Relaxed structures: P4/mbm Nb3B2(100) on Pm-3m YPd3(100)

4 cells of Nb3B2(100) on 5 of YPd3(100), with [012] along [012]; the film is strained by +4.2% and −1.9% in the plane and +0.0% along its normal. The learned potential PET-MAD placed the film on the substrate, for up to three pairs of terminations. DFT then relaxed up to 6 Å on each side of the interface, with the rest of the substrate held and the rest of the film rigid, and the same atoms of each slab alone.

The interface (32 B, 48 Nb, 45 Pd and 15 Y atoms), relaxed in r2SCAN+rVV10:
140
Lattice="4.083 8.1659 0 -8.1659 4.083 0 0 0 38.4" pbc="T T F"
Y 0 0.004 7.628
Y -4.083 4.087 7.628
Y 0 4.087 7.628
Y -4.083 8.169 7.628
Y 0 8.17 7.628
Pd -2.044 2.042 7.868
Pd -6.127 6.125 7.868
Pd -2.044 6.125 7.868
Pd 2.039 6.125 7.868
Pd -2.044 10.208 7.868
Pd -4.084 2.042 9.713
Pd -0.001 2.042 9.713
Pd -6.126 4.084 9.714
Pd -2.043 4.084 9.714
Pd 2.04 4.084 9.714
Pd -4.084 6.125 9.713
Pd -0.001 6.125 9.713
Pd -2.043 8.167 9.714
Pd 2.04 8.167 9.714
Pd -4.084 10.208 9.713
Pd -2.043 2.043 11.777
Y -4.086 4.083 11.783
Y -0.003 4.083 11.783
Pd -6.126 6.126 11.777
Pd -2.043 6.126 11.777
Pd 2.04 6.126 11.777
Y -4.086 8.166 11.783
Y -0.003 8.166 11.783
Y 4.08 8.166 11.783
Pd -2.043 10.209 11.777
Pd -0.026 2.02 13.835
Pd -4.072 2.062 13.793
Pd -6.131 4.085 13.813
Pd -2.08 4.099 13.802
Pd 2.018 4.098 13.792
Pd -4.09 6.134 13.822
Pd -0.005 6.158 13.811
Pd -2.042 8.143 13.837
Pd 2.08 8.157 13.806
Pd -4.088 10.171 13.8
Pd -6.148 6.166 15.718
Pd -2.012 10.165 15.72
Pd -2.078 2.096 15.815
Y -0.098 4.171 15.771
Pd -2.08 6.121 15.823
Pd 2.034 6.081 15.834
Y 0.191 8.26 15.83
Y -4.117 4.115 15.888
Y -4.194 8.162 15.896
Y -4.043 12.008 15.878
Pd -0.031 1.903 17.455
Pd -1.9 8.096 17.557
Pd 0.156 6.217 17.853
Pd 1.584 3.943 18.042
Pd -5.836 4.907 18.114
Pd -0.708 10.38 18.12
Pd 2.724 6.331 18.673
Pd 1.734 9.188 18.67
Pd -3.231 4.254 18.756
Pd -4.256 7.089 18.759
Nb -2.944 9.578 19.345
Nb -0.767 3.381 19.4
Nb -7.981 4.315 19.426
Nb -1.8 6.363 19.461
B -3.157 2.512 20.102
B -5.167 8.65 20.14
B 1.939 7.678 20.221
B -4.154 5.54 20.252
Nb -0.397 8.564 20.536
Nb -5.488 3.455 20.591
Nb 0.656 5.505 20.611
Nb -6.487 6.51 20.569
Nb -1.314 1.46 21.428
Nb -3.346 7.572 21.438
Nb -2.305 4.506 21.488
Nb -4.395 10.629 21.458
B -0.119 3.534 21.838
B -7.29 4.558 21.842
B -2.186 9.668 21.821
B -1.151 6.608 21.851
Nb -3.87 2.287 22.49
Nb -4.887 5.352 22.523
Nb 1.224 7.401 22.506
Nb -5.898 8.409 22.504
B -1.415 3.104 23.193
B -2.442 6.177 23.195
B 3.677 8.22 23.185
B -3.46 9.234 23.179
Nb 0.82 2.153 23.643
Nb -6.326 3.175 23.644
Nb -1.219 8.284 23.637
Nb -0.196 5.214 23.651
Nb -2.246 1.132 24.492
Nb -3.262 4.194 24.499
Nb 2.86 6.239 24.495
Nb -4.281 7.26 24.495
B 1.65 4.13 24.954
B -5.495 5.151 24.954
B 0.629 7.192 24.954
B -0.392 10.254 24.954
Nb -0.783 3.324 25.614
Nb -7.928 4.345 25.614
Nb -1.804 6.387 25.614
Nb -2.824 9.449 25.614
B -3.209 2.515 26.242
B -4.23 5.577 26.242
B 1.895 7.619 26.242
B -5.25 8.639 26.242
Nb -5.467 3.462 26.726
Nb 0.657 5.504 26.726
Nb -6.488 6.524 26.726
Nb -0.363 8.566 26.726
Nb -1.343 1.435 27.571
Nb -2.363 4.497 27.571
Nb -3.384 7.559 27.571
Nb -4.405 10.621 27.571
B -0.156 3.533 28.084
B -7.301 4.554 28.084
B -1.176 6.595 28.084
B -2.197 9.657 28.084
Nb -3.851 2.298 28.638
Nb -4.872 5.36 28.638
Nb 1.252 7.402 28.638
Nb -5.893 8.422 28.638
B -1.469 3.094 29.331
B -2.489 6.157 29.331
B 3.635 8.198 29.331
B -3.51 9.219 29.331
Nb 0.779 2.144 29.869
Nb -0.241 5.207 29.869
Nb -1.262 8.269 29.869
Nb -2.283 11.331 29.869
Nb -3.403 4.15 30.598
Nb 2.721 6.191 30.598
Nb -4.424 7.212 30.598
Nb 1.7 9.254 30.598
B 1.667 4.142 30.812
B -5.478 5.163 30.812
B 0.647 7.204 30.812
B -0.374 10.267 30.812

The strained slab of P4/mbm Nb3B2(100) alone (32 B and 48 Nb atoms), relaxed in r2SCAN+rVV10:
80
Lattice="4.083 8.1659 0 -8.1659 4.083 0 0 0 25.6" pbc="T T F"
Nb -0.019 0.125 7.093
Nb -0.752 3.372 7.138
Nb -2.056 6.244 7.092
Nb -2.745 9.505 7.141
B -3.16 2.525 7.933
B -4.143 5.62 7.92
B 1.989 7.646 7.922
B -5.211 8.647 7.936
Nb -5.442 3.469 8.208
Nb 0.682 5.507 8.206
Nb -6.472 6.544 8.202
Nb -0.346 8.585 8.206
Nb -1.321 1.457 9.04
Nb -3.366 7.586 9.034
Nb -4.375 10.614 9.049
Nb -2.337 4.492 9.052
B -0.117 3.548 9.464
B -7.283 4.561 9.451
B -1.159 6.602 9.452
B -2.159 9.672 9.468
Nb -4.912 5.357 10.148
Nb 1.214 7.395 10.148
Nb -3.888 2.285 10.173
Nb -5.93 8.41 10.174
B -1.435 3.103 10.837
B -2.456 6.172 10.832
B 3.669 8.212 10.832
B -3.476 9.227 10.836
Nb 0.791 2.147 11.271
Nb -0.228 5.21 11.272
Nb -1.25 8.271 11.274
Nb -2.268 11.335 11.276
Nb -3.285 4.196 12.135
Nb 2.839 6.236 12.136
Nb -4.302 7.25 12.135
Nb 1.824 9.292 12.134
B 1.631 4.125 12.598
B -5.515 5.146 12.598
B 0.61 7.187 12.598
B -0.411 10.249 12.598
Nb -0.802 3.319 13.257
Nb -7.947 4.34 13.257
Nb -1.823 6.382 13.257
Nb -2.844 9.444 13.257
B -3.228 2.51 13.885
B -4.249 5.572 13.885
B 1.876 7.613 13.885
B -5.27 8.634 13.885
Nb -5.486 3.457 14.369
Nb 0.638 5.499 14.369
Nb -6.507 6.519 14.369
Nb -0.383 8.561 14.369
Nb -1.362 1.43 15.215
Nb -2.383 4.492 15.215
Nb -3.404 7.554 15.215
Nb -4.424 10.616 15.215
B -0.175 3.528 15.728
B -7.32 4.548 15.728
B -1.196 6.59 15.728
B -2.216 9.652 15.728
Nb -3.871 2.293 16.281
Nb -4.891 5.355 16.281
Nb 1.233 7.396 16.281
Nb -5.912 8.417 16.281
B -1.488 3.089 16.975
B -2.509 6.151 16.975
B 3.616 8.193 16.975
B -3.529 9.214 16.975
Nb 0.76 2.139 17.512
Nb -0.261 5.202 17.512
Nb -1.281 8.264 17.512
Nb -2.302 11.326 17.512
Nb -3.423 4.145 18.241
Nb 2.702 6.186 18.241
Nb -4.444 7.207 18.241
Nb 1.681 9.249 18.241
B 1.648 4.137 18.456
B -5.497 5.158 18.456
B 0.627 7.199 18.456
B -0.393 10.261 18.456

The interface (32 B, 48 Nb, 45 Pd and 15 Y atoms), relaxed in r2SCAN+rVV10:
140
Lattice="4.083 8.1659 0 -8.1659 4.083 0 0 0 38.4" pbc="T T F"
Y 0 0.004 7.623
Y -4.083 4.087 7.623
Y 0 4.087 7.623
Y -4.083 8.169 7.623
Y 0 8.17 7.623
Pd -2.044 2.042 7.863
Pd -6.127 6.125 7.863
Pd -2.044 6.125 7.863
Pd 2.039 6.125 7.863
Pd -2.044 10.208 7.863
Pd -4.084 2.042 9.708
Pd -0.001 2.042 9.708
Pd -6.126 4.084 9.709
Pd -2.043 4.084 9.709
Pd 2.04 4.084 9.709
Pd -4.084 6.125 9.708
Pd -0.001 6.125 9.708
Pd -2.043 8.167 9.709
Pd 2.04 8.167 9.709
Pd -4.084 10.208 9.708
Pd -2.043 2.043 11.772
Y -4.086 4.083 11.778
Y -0.003 4.083 11.778
Pd -6.126 6.126 11.772
Pd -2.043 6.126 11.772
Pd 2.04 6.126 11.772
Y -4.086 8.166 11.778
Y -0.003 8.166 11.778
Y 4.08 8.166 11.778
Pd -2.043 10.209 11.772
Pd -4.108 2.077 13.805
Pd 0.038 2.058 13.83
Pd -2.008 4.05 13.806
Pd 2.037 4.107 13.808
Pd -4.093 6.127 13.765
Pd -0.014 6.103 13.813
Pd -2.03 8.213 13.788
Pd 2.026 8.162 13.775
Pd -4.068 10.209 13.83
Pd -6.144 4.07 13.869
Pd -2.075 6.071 15.64
Pd -1.974 2.03 15.712
Pd 1.956 6.076 15.734
Pd -6.067 6.249 15.717
Y 3.947 8.095 15.835
Y -3.914 8.197 15.818
Y -0.026 8.281 15.766
Y -4.058 4.076 15.857
Y 0.017 4.02 16.119
Pd -2.016 10.306 16.114
Pd -6.496 4.601 17.692
Pd -0.638 6.537 17.73
Pd -4.167 5.981 17.817
Pd -3.325 2.195 17.931
Pd 1.856 7.683 17.89
Pd -5.566 8.591 17.887
Pd -0.723 1.609 18.827
Pd -3.801 10.685 18.826
Pd -1.953 4.498 18.852
Pd -2.765 7.908 18.859
Nb -5.229 3.381 19.558
Nb 0.83 5.466 19.618
Nb -6.351 6.547 19.568
Nb -0.216 8.552 19.584
B -7.381 4.424 20
B -1.29 6.484 20.036
B -0.229 3.45 20.052
B -2.253 9.598 20.108
Nb -3.748 5.695 20.513
Nb 2.402 7.697 20.523
Nb -4.755 8.74 20.549
Nb -2.676 2.573 20.568
B -6.115 4.861 21.249
B 1.004 3.846 21.327
B -0.01 6.907 21.3
B -1.013 9.97 21.341
Nb -1.289 4.781 21.747
Nb -0.247 1.712 21.751
Nb -2.298 7.848 21.769
Nb -3.308 10.915 21.759
Nb -4.312 3.772 22.575
Nb 1.801 5.809 22.592
Nb -5.342 6.831 22.578
Nb 0.787 8.871 22.584
B -2.101 2.804 23.029
B -3.128 5.872 23.016
B 2.998 7.908 23.019
B -4.151 8.932 23.029
Nb 0.33 3.618 23.712
Nb -6.805 4.64 23.701
Nb -0.686 6.68 23.703
Nb -1.705 9.745 23.719
B -3.376 2.383 24.349
B -4.397 5.446 24.341
B 1.728 7.484 24.351
B -5.418 8.505 24.351
Nb -1.143 1.426 24.805
Nb -2.164 4.488 24.805
Nb -3.185 7.551 24.805
Nb -4.205 10.613 24.805
Nb -5.223 3.466 25.682
Nb 0.901 5.508 25.682
Nb -6.244 6.528 25.682
Nb -0.119 8.57 25.682
B -0.313 3.403 26.129
B -7.458 4.424 26.129
B -1.334 6.465 26.129
B -2.355 9.527 26.129
Nb -2.735 2.596 26.776
Nb -3.756 5.659 26.776
Nb 2.369 7.7 26.776
Nb -4.776 8.721 26.776
B 0.953 3.825 27.453
B -6.192 4.846 27.453
B -0.068 6.888 27.453
B -1.089 9.95 27.453
Nb -0.238 1.727 27.889
Nb -1.258 4.789 27.889
Nb -2.279 7.851 27.889
Nb -3.3 10.913 27.889
Nb -4.334 3.763 28.744
Nb 1.791 5.805 28.744
Nb -5.354 6.825 28.744
Nb 0.77 8.867 28.744
B -2.003 2.838 29.123
B -3.024 5.9 29.123
B 3.1 7.942 29.123
B -4.045 8.963 29.123
Nb 0.311 3.609 29.984
Nb -6.835 4.63 29.984
Nb -0.71 6.671 29.984
Nb -1.731 9.734 29.984
B -3.232 2.431 30.314
B -4.253 5.493 30.314
B 1.872 7.534 30.314
B -5.273 8.555 30.314
Nb -1.28 1.378 30.81
Nb -2.301 4.44 30.81
Nb -3.322 7.502 30.81
Nb -4.343 10.565 30.81

The strained slab of P4/mbm Nb3B2(100) alone (32 B and 48 Nb atoms), relaxed in r2SCAN+rVV10:
80
Lattice="4.083 8.1659 0 -8.1659 4.083 0 0 0 25.6" pbc="T T F"
Nb -5.297 3.455 7.246
Nb 0.827 5.496 7.246
Nb -6.318 6.517 7.246
Nb -0.193 8.559 7.246
B -0.105 3.485 7.712
B -7.25 4.505 7.712
B -1.126 6.547 7.712
B -2.146 9.609 7.712
Nb -2.647 2.637 8.069
Nb -3.667 5.699 8.069
Nb 2.457 7.741 8.069
Nb -4.688 8.761 8.069
B 1.118 3.892 8.927
B -6.027 4.912 8.927
B 0.097 6.954 8.927
B -0.924 10.016 8.927
Nb -0.241 1.738 9.294
Nb -1.262 4.8 9.294
Nb -2.282 7.862 9.294
Nb -3.303 10.925 9.294
Nb -4.276 3.795 10.142
Nb 1.848 5.837 10.142
Nb -5.297 6.857 10.142
Nb 0.827 8.899 10.142
B -2.085 2.824 10.572
B -3.106 5.887 10.572
B 3.018 7.928 10.572
B -4.127 8.949 10.572
Nb 0.354 3.637 11.269
Nb -6.791 4.658 11.269
Nb -0.667 6.699 11.269
Nb -1.688 9.761 11.269
B -3.35 2.402 11.91
B -4.371 5.465 11.91
B 1.754 7.506 11.91
B -5.391 8.527 11.91
Nb -1.116 1.447 12.362
Nb -2.137 4.509 12.362
Nb -3.157 7.571 12.362
Nb -4.178 10.633 12.362
Nb -5.196 3.487 13.239
Nb 0.929 5.528 13.239
Nb -6.217 6.549 13.239
Nb -0.092 8.59 13.239
B -0.286 3.424 13.687
B -7.431 4.444 13.687
B -1.307 6.486 13.687
B -2.327 9.548 13.687
Nb -2.708 2.617 14.333
Nb -3.728 5.679 14.333
Nb 2.396 7.721 14.333
Nb -4.749 8.742 14.333
B 0.98 3.846 15.01
B -6.165 4.867 15.01
B -0.041 6.908 15.01
B -1.062 9.97 15.01
Nb -0.211 1.747 15.446
Nb -1.231 4.809 15.446
Nb -2.252 7.872 15.446
Nb -3.273 10.934 15.446
Nb -4.306 3.784 16.302
Nb 1.818 5.825 16.302
Nb -5.327 6.846 16.302
Nb 0.797 8.888 16.302
B -1.976 2.859 16.68
B -2.997 5.921 16.68
B 3.127 7.962 16.68
B -4.018 8.983 16.68
Nb 0.338 3.63 17.542
Nb -6.807 4.65 17.542
Nb -0.683 6.692 17.542
Nb -1.704 9.754 17.542
B -3.205 2.451 17.872
B -4.225 5.513 17.872
B 1.899 7.555 17.872
B -5.246 8.576 17.872
Nb -1.253 1.399 18.368
Nb -2.274 4.461 18.368
Nb -3.295 7.523 18.368
Nb -4.315 10.585 18.368

The interface (32 B, 48 Nb, 45 Pd and 15 Y atoms), relaxed in r2SCAN+rVV10:
140
Lattice="4.083 8.1659 0 -8.1659 4.083 0 0 0 38.4" pbc="T T F"
Y 0 0.004 7.596
Y -4.083 4.087 7.596
Y 0 4.087 7.596
Y -4.083 8.169 7.596
Y 0 8.17 7.596
Pd -2.044 2.042 7.836
Pd -6.127 6.125 7.836
Pd -2.044 6.125 7.836
Pd 2.039 6.125 7.836
Pd -2.044 10.208 7.836
Pd -4.084 2.042 9.681
Pd -0.001 2.042 9.681
Pd -6.126 4.084 9.682
Pd -2.043 4.084 9.682
Pd 2.04 4.084 9.682
Pd -4.084 6.125 9.681
Pd -0.001 6.125 9.681
Pd -2.043 8.167 9.682
Pd 2.04 8.167 9.682
Pd -4.084 10.208 9.681
Pd -2.043 2.043 11.745
Pd -6.126 6.126 11.745
Pd -2.043 6.126 11.745
Pd 2.04 6.126 11.745
Pd -2.043 10.209 11.745
Y -4.086 4.083 11.751
Y -0.003 4.083 11.751
Y -4.086 8.166 11.751
Y -0.003 8.166 11.751
Y 4.08 8.166 11.751
Pd 0.023 2.058 13.761
Pd -6.066 4.078 13.772
Pd -2.055 4.074 13.79
Pd -4.106 6.112 13.844
Pd -0.008 6.138 13.762
Pd -6.118 8.146 13.768
Pd -2.07 8.174 13.782
Pd 2.042 8.162 13.787
Pd -4.073 10.201 13.772
Pd -0.003 10.176 13.778
Pd -2.022 2.003 15.727
Y -8.024 4.136 15.685
Pd 2.006 6.114 15.712
Pd -2.03 6.158 15.685
Y 0.044 4.106 15.761
Pd -2.029 10.134 15.785
Y -4.07 3.887 15.887
Pd -6.126 6.14 15.901
Y -0.049 8.164 15.865
Y -4.22 8.251 15.877
Pd -3.95 5.958 17.558
Pd 2.282 7.932 17.567
Pd -0.421 2.039 17.933
Pd -2.322 8.055 17.931
Pd -1.605 4.596 17.951
Pd -3.494 10.658 17.981
Pd 1.293 4.057 18.489
Pd -6.148 4.907 18.539
Pd -0.742 10.226 18.456
Pd 0.074 6.849 18.562
B 3.824 8.265 19.244
B -2.323 6.241 19.264
B -1.374 3.137 19.462
B -3.385 9.191 19.458
Nb -3.654 4.1 19.734
Nb 2.521 6.12 19.719
Nb 1.473 9.209 19.722
Nb -4.657 7.171 19.755
Nb 0.599 2.095 20.537
Nb -0.433 5.122 20.543
Nb -1.434 8.21 20.548
Nb -2.47 11.256 20.532
B -5.382 5.205 21.043
B 0.769 7.242 21.045
B -0.281 10.303 21.04
B 1.769 4.182 21.056
Nb -2.999 5.993 21.622
Nb 3.128 8.035 21.612
Nb -1.996 2.925 21.666
Nb -4.023 9.052 21.674
B 0.469 3.742 22.305
B -6.688 4.759 22.288
B -0.555 6.799 22.293
B -1.57 9.86 22.306
Nb -4.455 3.805 22.791
Nb 1.672 5.848 22.795
Nb -5.473 6.867 22.799
Nb 0.653 8.903 22.793
Nb -0.36 1.762 23.61
Nb -1.381 4.826 23.611
Nb -2.402 7.886 23.612
Nb -3.422 10.954 23.611
B -2.604 2.718 24.088
B -3.619 5.78 24.078
B 2.504 7.823 24.075
B -4.645 8.843 24.091
Nb 1.087 3.947 24.747
Nb -6.058 4.968 24.747
Nb 0.066 7.009 24.747
Nb -0.955 10.072 24.747
B -1.347 3.139 25.406
B -2.367 6.202 25.406
B 3.757 8.243 25.406
B -3.388 9.264 25.406
Nb -3.575 4.094 25.84
Nb 2.55 6.136 25.84
Nb -4.595 7.156 25.84
Nb 1.529 9.198 25.84
Nb 0.507 2.052 26.725
Nb -0.514 5.114 26.725
Nb -1.535 8.176 26.725
Nb -2.556 11.238 26.725
B 1.7 4.151 27.145
B -5.445 5.172 27.145
B 0.68 7.213 27.145
B -0.341 10.276 27.145
Nb -1.961 2.93 27.846
Nb -2.982 5.993 27.846
Nb 3.142 8.034 27.846
Nb -4.003 9.055 27.846
B 0.403 3.718 28.535
B -6.742 4.739 28.535
B -0.618 6.781 28.535
B -1.638 9.843 28.535
Nb -4.523 3.778 28.912
Nb 1.601 5.82 28.912
Nb -5.544 6.84 28.912
Nb 0.581 8.882 28.912
Nb -0.419 1.743 29.781
Nb -1.44 4.806 29.781
Nb -2.461 7.868 29.781
Nb -3.481 10.93 29.781
B -2.755 2.669 30.049
B -3.776 5.731 30.049
B 2.348 7.773 30.049
B -4.797 8.793 30.049
Nb 1.232 3.99 30.853
Nb -5.913 5.011 30.853
Nb 0.212 7.052 30.853
Nb -0.809 10.114 30.853

The strained slab of P4/mbm Nb3B2(100) alone (32 B and 48 Nb atoms), relaxed in r2SCAN+rVV10:
80
Lattice="4.083 8.1659 0 -8.1659 4.083 0 0 0 25.6" pbc="T T F"
B -1.278 3.139 7.11
B -2.299 6.202 7.11
B 3.826 8.243 7.11
B -3.319 9.264 7.11
Nb -3.365 4.145 7.346
Nb 2.76 6.186 7.346
Nb -4.386 7.207 7.346
Nb 1.739 9.249 7.346
Nb 0.606 2.066 8.074
Nb -0.415 5.128 8.074
Nb -1.436 8.191 8.074
Nb -2.457 11.253 8.074
B 1.833 4.176 8.585
B -5.312 5.197 8.585
B 0.812 7.239 8.585
B -0.208 10.301 8.585
Nb -1.937 2.92 9.296
Nb -2.958 5.982 9.296
Nb 3.167 8.023 9.296
Nb -3.978 9.044 9.296
B 0.502 3.733 9.851
B -6.643 4.753 9.851
B -0.518 6.795 9.851
B -1.539 9.857 9.851
Nb -4.444 3.785 10.376
Nb 1.68 5.826 10.376
Nb -5.465 6.847 10.376
Nb 0.659 8.889 10.376
Nb -0.312 1.76 11.221
Nb -1.332 4.823 11.221
Nb -2.353 7.885 11.221
Nb -3.374 10.947 11.221
B -2.578 2.706 11.694
B -3.599 5.768 11.694
B 2.526 7.809 11.694
B -4.62 8.83 11.694
Nb 1.118 3.937 12.347
Nb -6.027 4.958 12.347
Nb 0.097 6.999 12.347
Nb -0.924 10.062 12.347
B -1.316 3.129 13.007
B -2.336 6.192 13.007
B 3.788 8.233 13.007
B -3.357 9.254 13.007
Nb -3.544 4.084 13.44
Nb 2.581 6.126 13.44
Nb -4.564 7.146 13.44
Nb 1.56 9.188 13.44
Nb 0.537 2.042 14.325
Nb -0.483 5.104 14.325
Nb -1.504 8.166 14.325
Nb -2.525 11.228 14.325
B 1.731 4.141 14.745
B -5.414 5.162 14.745
B 0.711 7.203 14.745
B -0.31 10.266 14.745
Nb -1.93 2.92 15.446
Nb -2.951 5.983 15.446
Nb 3.173 8.024 15.446
Nb -3.972 9.045 15.446
B 0.434 3.708 16.135
B -6.711 4.729 16.135
B -0.587 6.771 16.135
B -1.608 9.833 16.135
Nb -4.492 3.768 16.512
Nb 1.632 5.81 16.512
Nb -5.513 6.83 16.512
Nb 0.611 8.872 16.512
Nb -0.388 1.733 17.381
Nb -1.409 4.796 17.381
Nb -2.43 7.858 17.381
Nb -3.45 10.92 17.381
B -2.724 2.659 17.65
B -3.745 5.721 17.65
B 2.379 7.763 17.65
B -4.766 8.783 17.65
Nb 1.263 3.98 18.454
Nb -5.882 5.001 18.454
Nb 0.242 7.042 18.454
Nb -0.778 10.104 18.454
